Relaxed surfaces of BaGeSn (Pnma)

Miller indices refer to the conventional cell with roughly a = 9.3 Å, b = 7.1 Å, c = 12.0 Å. A slab's termination, or an adsorbate's site, needn't be the most stable one. Unless it was free, the lattice is the bulk crystal's, which may come from another functional.

A (001) slab (8 Ba, 8 Ge and 8 Sn atoms), relaxed in r2SCAN:
24
Lattice="7.1436 0 0 0 9.6326 0 0 0 26.3051" pbc="T T F"
Ba 1.786 4.979 8.141
Sn 3.908 7.79 8.115
Sn 6.807 7.79 8.115
Ge 5.358 5.595 8.936
Ba 5.358 1.205 9.196
Ge 1.786 1.976 9.669
Ge 5.358 7.666 10.5
Ba 1.786 8.22 11.197
Ge 1.786 4.072 11.286
Sn 0.35 1.868 12.002
Sn 3.221 1.868 12.002
Ba 5.358 4.76 12.23
Ba 5.358 9.576 14.075
Sn 0.35 6.685 14.303
Sn 3.221 6.685 14.303
Ge 1.786 8.888 15.019
Ba 1.786 3.404 15.109
Ge 5.358 2.85 15.805
Ge 1.786 6.792 16.637
Ba 5.358 6.021 17.109
Ge 5.358 0.779 17.369
Ba 1.786 0.163 18.164
Sn 3.908 2.974 18.19
Sn 6.807 2.974 18.19

A (210) slab (24 Ba, 24 Ge and 24 Sn atoms), relaxed in r2SCAN with the first 28 atoms held:
72
Lattice="12.0843 0 0 0 17.2311 0 0 0 28.3624" pbc="T T F"
Sn 4.286 1.953 11.893
Sn 1.756 10.569 11.893
Sn 10.328 0.739 12.475
Sn 7.798 9.354 12.475
Ge 6.603 3.095 12.786
Ge 11.523 11.71 12.786
Ba 2.231 7.2 13.087
Ba 3.811 15.815 13.087
Sn 4.286 4.35 13.509
Sn 1.756 12.965 13.509
Ge 11.058 6.698 13.831
Ge 7.069 15.313 13.831
Ba 1.209 2.303 13.96
Ba 4.833 10.918 13.96
Ba 7.251 6.313 14.402
Ba 10.875 14.928 14.402
Ge 5.016 1.918 14.531
Ge 1.026 10.533 14.531
Sn 10.328 4.266 14.853
Sn 7.798 12.881 14.853
Ba 8.274 1.416 15.276
Ba 9.853 10.032 15.276
Ge 0.561 5.521 15.577
Ge 5.481 14.136 15.577
Sn 4.286 7.877 15.887
Sn 1.756 16.492 15.887
Sn 10.328 6.662 16.469
Sn 7.798 15.278 16.469
Sn 1.821 4.842 7.862
Sn 4.221 13.458 7.862
Ge 11.694 5.961 8.885
Ge 6.432 14.577 8.885
Ba 1.977 1.573 9.207
Ba 4.065 10.188 9.207
Sn 1.925 7.324 9.359
Sn 4.117 15.94 9.359
Ge 10.906 0.775 9.812
Ge 7.22 9.391 9.812
Ba 4.675 5.158 10.132
Ba 1.367 13.774 10.132
Ge 1.267 4.94 10.635
Ge 4.775 13.556 10.635
Sn 7.754 6.936 10.786
Ba 10.884 8.599 10.814
Sn 10.372 15.551 10.786
Ba 7.243 17.215 10.814
Ba 10.059 4.134 11.166
Ba 8.068 12.75 11.166
Ge 5.509 8.291 11.56
Ge 0.533 16.906 11.56
Ge 11.552 0.325 16.802
Ge 6.575 8.94 16.802
Ba 4.016 4.482 17.197
Ba 2.026 13.097 17.197
Ba 4.842 0.016 17.549
Ba 1.2 8.632 17.549
Sn 1.712 1.68 17.576
Sn 4.33 10.295 17.576
Ge 7.31 3.675 17.727
Ge 10.817 12.291 17.727
Ba 10.718 3.457 18.23
Ba 7.409 12.073 18.23
Ge 4.864 7.84 18.55
Ge 1.178 16.456 18.55
Sn 7.967 1.291 19.003
Sn 10.159 9.907 19.003
Ba 8.019 7.043 19.155
Ba 10.107 15.659 19.155
Ge 5.652 2.655 19.477
Ge 0.39 11.27 19.477
Sn 7.863 3.773 20.5
Sn 10.263 12.389 20.5

A (010) slab (16 Ba, 16 Ge and 16 Sn atoms), relaxed in r2SCAN:
48
Lattice="9.6326 0 0 0 12.0843 0 0 0 29.4056" pbc="T T F"
Sn 1.742 1.452 7.896
Sn 6.559 4.59 7.896
Ge 3.924 0.915 9.449
Ba 8.067 1.612 9.381
Ba 3.25 4.43 9.381
Ge 8.741 5.128 9.449
Ge 6.684 6.766 9.536
Ge 1.868 11.361 9.536
Ba 0.037 8.335 9.638
Ba 4.854 9.791 9.638
Sn 1.685 1.624 10.881
Sn 6.501 4.418 10.881
Sn 2.965 7.516 11.373
Sn 7.781 10.611 11.373
Ba 4.61 2.207 12.922
Ba 9.426 3.835 12.922
Ge 7.619 0.675 12.985
Ge 2.803 5.367 12.985
Ge 0.793 7.09 13.011
Ba 6.414 7.343 12.969
Ba 1.597 10.784 12.969
Ge 5.609 11.036 13.011
Sn 3.124 7.752 14.274
Sn 7.94 10.374 14.274
Sn 1.692 1.71 15.132
Sn 6.509 4.332 15.132
Ge 4.023 1.048 16.395
Ba 8.035 1.301 16.437
Ba 3.219 4.741 16.437
Ge 8.84 4.994 16.395
Ge 6.83 6.717 16.421
Ge 2.013 11.41 16.421
Ba 0.206 8.25 16.484
Ba 5.023 9.877 16.484
Sn 1.852 1.474 18.032
Sn 6.668 4.569 18.032
Sn 3.132 7.666 18.525
Sn 7.948 10.461 18.525
Ba 4.779 2.293 19.767
Ba 9.595 3.749 19.767
Ge 7.765 0.723 19.87
Ge 2.948 5.319 19.87
Ge 0.892 6.957 19.957
Ba 6.382 7.654 20.025
Ba 1.566 10.472 20.025
Ge 5.708 11.17 19.957
Sn 3.074 7.495 21.509
Sn 7.89 10.632 21.509

A (011) slab (16 Ba, 16 Ge and 16 Sn atoms), relaxed in r2SCAN:
48
Lattice="9.6326 0 0 0 14.0379 0 0 0 27.2953" pbc="T T F"
Ba 4.619 0.649 8.363
Ba 0.197 7.668 8.363
Sn 1.992 4.76 8.5
Sn 2.824 11.778 8.5
Ge 1.821 2.133 9.071
Ge 2.995 9.152 9.071
Ge 4.029 3.527 9.732
Ge 0.787 10.546 9.732
Ba 8.283 3.596 9.842
Sn 6.668 6.956 9.813
Ba 6.165 10.615 9.842
Sn 7.781 13.975 9.813
Sn 1.818 3.708 11.284
Sn 2.998 10.727 11.284
Ba 3.429 6.899 11.507
Ba 1.387 13.918 11.507
Ge 8.841 6.938 11.563
Ge 5.608 13.957 11.563
Ge 7.716 1.273 12.257
Ge 6.733 8.292 12.257
Sn 6.631 5.578 12.379
Sn 7.818 12.597 12.379
Ba 4.716 2.713 13.15
Ba 0.101 9.732 13.15
Ba 9.532 4.306 14.145
Ba 4.917 11.325 14.145
Sn 1.815 1.441 14.916
Sn 3.001 8.46 14.916
Ge 2.9 5.746 15.038
Ge 1.916 12.765 15.038
Ge 4.024 0.081 15.732
Ge 0.792 7.1 15.732
Ba 8.245 0.12 15.788
Ba 6.204 7.139 15.788
Sn 6.634 3.311 16.011
Sn 7.815 10.33 16.011
Sn 1.852 0.063 17.482
Ba 3.467 3.423 17.454
Sn 2.965 7.082 17.482
Ba 1.349 10.442 17.454
Ge 8.845 3.492 17.563
Ge 5.604 10.511 17.563
Ge 6.638 4.886 18.224
Ge 7.811 11.905 18.224
Sn 6.808 2.259 18.796
Sn 7.641 9.278 18.796
Ba 9.435 6.37 18.932
Ba 5.014 13.389 18.932

A (111) slab (16 Ba, 16 Ge and 16 Sn atoms), relaxed in r2SCAN with the first 12 atoms held:
48
Lattice="11.9924 0 0 4.2553 13.3774 0 0 0 26.1385" pbc="T T F"
Ge 6.432 1.742 11.793
Sn 3.798 2.467 11.967
Ba 6.5 12.525 12.046
Sn 6.859 8.859 12.592
Ba 3.285 9.29 12.793
Ba 5.879 5.357 13.055
Ba 10.369 8.021 13.083
Ba 12.963 4.087 13.346
Sn 9.389 4.518 13.547
Ba 9.748 0.853 14.093
Sn 12.449 10.91 14.172
Ge 9.816 11.635 14.346
Sn 13.571 6.969 8.176
Ba 15.07 10.321 8.523
Ba 5.083 6.394 8.633
Sn 0.414 0.008 8.929
Ge 9.722 0.549 9.195
Ba 1.93 3.279 9.169
Sn 5.493 3.183 9.67
Ge 4.668 0.679 10.107
Ge 5.922 9.211 10.07
Ba 8.983 3.808 10.206
Sn 11.819 6.046 10.281
Sn 8.549 9.704 10.289
Ge 12.873 8.528 10.36
Ge 7.585 7.188 10.58
Ge 2.512 6.546 10.808
Ge 11.411 1.614 10.919
Ba 11.369 11.904 10.866
Sn 15.05 12.411 11.22
Sn 1.197 0.967 14.918
Ge 4.836 11.764 15.22
Ba 4.878 1.473 15.273
Ge 13.736 6.831 15.331
Ge 8.662 6.189 15.558
Sn 7.699 3.673 15.85
Ge 3.375 4.85 15.778
Sn 4.428 7.331 15.858
Ba 7.265 9.57 15.933
Ge 11.58 12.698 16.031
Ge 10.326 4.166 16.068
Sn 10.755 10.194 16.468
Ge 6.526 12.828 16.943
Ba 14.318 10.099 16.969
Sn 15.834 13.369 17.209
Ba 11.165 6.983 17.506
Ba 1.178 3.057 17.615
Sn 2.677 6.408 17.963
